Relaxed crystal structures

Rb2W2O3(O2)4·3H2O (P-1), relaxed in r2SCAN:
{"group": "P-1", "cell": {"a": 6.384, "b": 8.019, "c": 12.364, "alpha": 104.76, "beta": 92.66, "gamma": 104.47}, "sites": [["Rb", "2i", 0.0967, 0.2635, 0.0397], ["Rb", "2i", 0.2141, 0.2316, 0.3607], ["W", "2i", 0.1852, 0.7014, 0.3739], ["W", "2i", 0.4477, 0.8806, 0.1556], ["O", "2i", 0.0273, 0.163, 0.6533], ["O", "2i", 0.1071, 0.5112, 0.2634], ["O", "2i", 0.1063, 0.2893, 0.5863], ["O", "2i", 0.2157, 0.5952, 0.4965], ["O", "2i", 0.2529, 0.6413, 0.0897], ["O", "2i", 0.2742, 0.012, 0.1462], ["O", "2i", 0.2745, 0.962, 0.5255], ["O", "2i", 0.2783, 0.9396, 0.7701], ["O", "2i", 0.2913, 0.9908, 0.8942], ["O", "2i", 0.3208, 0.3027, 0.8355], ["O", "2i", 0.3749, 0.7152, 0.0063], ["O", "2i", 0.3933, 0.8538, 0.3065], ["O", "2i", 0.4263, 0.6625, 0.4564], ["O", "2i", 0.4217, 0.5937, 0.7456], ["H", "2i", 0.1676, 0.0161, 0.5631], ["H", "2i", 0.2058, 0.2442, 0.7716], ["H", "2i", 0.3313, 0.5118, 0.6782], ["H", "2i", 0.3491, 0.6875, 0.7687], ["H", "2i", 0.3831, 0.4217, 0.8253], ["H", "2i", 0.4034, 0.0049, 0.5818]]}

RbLi(NO3)2 (R-3), relaxed in r2SCAN:
{"group": "R-3", "cell": {"a": 5.129, "c": 17.429}, "sites": [["Rb", "3a", 0, 0, 0], ["Li", "3b", 0, 0, 0.5], ["N", "6c", 0, 0, 0.2378], ["O", "18f", 0.1645, -0.1159, 0.239]]}

RbLi(NO3)2 (I-42d), relaxed in r2SCAN:
{"group": "I-42d", "cell": {"a": 8.921, "c": 7.522}, "sites": [["Li", "4a", 0, 0, 0], ["Rb", "4b", 0, 0, 0.5], ["N", "8d", 0.1779, 0.25, 0.125], ["O", "8d", 0.3164, 0.25, 0.125], ["O", "16e", 0.1069, 0.1319, 0.1608]]}

RbLi(NO3)2 (Pc), relaxed in r2SCAN:
{"group": "Pc", "cell": {"a": 7.134, "b": 12.268, "c": 7.279, "beta": 116.25}, "sites": [["Rb", "2a", 0, 0.1078, 0], ["Rb", "2a", 0.4877, 0.3792, 0.0566], ["Li", "2a", 0.4635, 0.1252, 0.5071], ["Li", "2a", 0.9887, 0.389, 0.5567], ["N", "2a", 0.2877, 0.3408, 0.4148], ["N", "2a", 0.4287, 0.0921, 0.8914], ["N", "2a", 0.8287, 0.1694, 0.4445], ["N", "2a", 0.9126, 0.39, 0.9148], ["O", "2a", 0.0236, 0.3538, 0.8338], ["O", "2a", 0.2557, 0.3395, 0.5717], ["O", "2a", 0.2796, 0.428, 0.3243], ["O", "2a", 0.322, 0.0054, 0.8447], ["O", "2a", 0.3298, 0.2542, 0.3502], ["O", "2a", 0.4345, 0.1493, 0.0338], ["O", "2a", 0.5282, 0.1195, 0.7937], ["O", "2a", 0.7496, 0.1091, 0.5329], ["O", "2a", 0.7881, 0.2695, 0.4276], ["O", "2a", 0.8473, 0.4873, 0.8799], ["O", "2a", 0.867, 0.3307, 0.0256], ["O", "2a", 0.9454, 0.1293, 0.3779]]}

RbLi(NO3)2 (P-4m2), relaxed in r2SCAN:
{"group": "P-4m2", "cell": {"a": 5.333, "c": 7.862}, "sites": [["Li", "1a", 0, 0, 0], ["Rb", "1d", 0, 0, 0.5], ["N", "2g", 0.5, 0, 0.2197], ["O", "2g", 0.5, 0, 0.3788], ["O", "4j", 0.2967, 0, 0.1414]]}

RbLi(NO3)2 (P-421m), relaxed in r2SCAN:
{"group": "P-42_1m", "cell": {"a": 7.328, "c": 7.428}, "sites": [["Li", "2a", 0, 0, 0], ["Rb", "2b", 0, 0, 0.5], ["N", "4e", 0.2281, 0.2719, 0.2066], ["O", "4e", 0.2972, 0.2028, 0.3444], ["O", "8f", 0.087, 0.204, 0.1394]]}

RbLi(NO3)2 (P21), relaxed in r2SCAN:
{"group": "P2_1", "cell": {"a": 7.067, "b": 6.293, "c": 7.208, "beta": 115.77}, "sites": [["Rb", "2a", 0.0385, 0, 0.2863], ["Li", "2a", 0.4735, 0.6357, 0.2289], ["N", "2a", 0.2762, 0.9641, 0.9594], ["N", "2a", 0.3162, 0.4632, 0.4909], ["O", "2a", 0.1533, 0.5564, 0.3727], ["O", "2a", 0.2313, 0.8024, 0.0386], ["O", "2a", 0.242, 0.1441, 0.0055], ["O", "2a", 0.3138, 0.3501, 0.6342], ["O", "2a", 0.3535, 0.9337, 0.8347], ["O", "2a", 0.4813, 0.4766, 0.4674]]}

RbNa(NO3)2 (I-42d), relaxed in r2SCAN:
{"group": "I-42d", "cell": {"a": 9.244, "c": 7.774}, "sites": [["Na", "4a", 0, 0, 0], ["Rb", "4b", 0, 0, 0.5], ["N", "8d", 0.203, 0.25, 0.125], ["O", "8d", 0.3372, 0.25, 0.125], ["O", "16e", 0.1346, 0.1402, 0.1755]]}

RbNa(NO3)2 (Pc), relaxed in r2SCAN:
{"group": "Pc", "cell": {"a": 6.716, "b": 11.39, "c": 8.621, "beta": 114.78}, "sites": [["Rb", "2a", 0, 0.1086, 0], ["Rb", "2a", 0.5607, 0.3657, 0.0378], ["Na", "2a", 0.3924, 0.1419, 0.488], ["Na", "2a", 1.067, 0.4256, 0.5411], ["N", "2a", 0.3446, 0.3657, 0.3218], ["N", "2a", 0.4392, 0.0964, 0.8655], ["N", "2a", 0.8471, 0.1782, 0.4202], ["N", "2a", 0.9743, 0.3808, 0.8248], ["O", "2a", 0.0746, 0.3029, 0.7834], ["O", "2a", 0.3547, 0.3663, 0.4708], ["O", "2a", 0.3625, 0.4602, 0.2539], ["O", "2a", 0.2922, 0.0237, 0.785], ["O", "2a", 0.322, 0.2711, 0.244], ["O", "2a", 0.5102, 0.1031, 0.0244], ["O", "2a", 0.5154, 0.1628, 0.787], ["O", "2a", 0.7434, 0.1136, 0.4774], ["O", "2a", 0.8035, 0.2855, 0.3967], ["O", "2a", 0.927, 0.4764, 0.7441], ["O", "2a", 0.9259, 0.3663, -0.0515], ["O", "2a", 0.9958, 0.1352, 0.3854]]}

RbLi(NO3)2 (P212121), relaxed in r2SCAN:
{"group": "P2_12_12_1", "cell": {"a": 8.419, "b": 8.775, "c": 7.666}, "sites": [["Li", "4a", 0.0679, 0.828, 0.5417], ["Rb", "4a", -0.0111, 0.7689, 0.0997], ["N", "4a", 0.2091, 0.0339, 0.7832], ["N", "4a", 0.2499, 0.5823, 0.4821], ["O", "4a", 0.3343, 0.0307, 0.8738], ["O", "4a", 0.1294, 0.9133, 0.7696], ["O", "4a", 0.1686, 0.1527, 0.7088], ["O", "4a", 0.2993, 0.4544, 0.4402], ["O", "4a", 0.105, 0.6152, 0.4655], ["O", "4a", 0.3432, 0.6818, 0.5409]]}
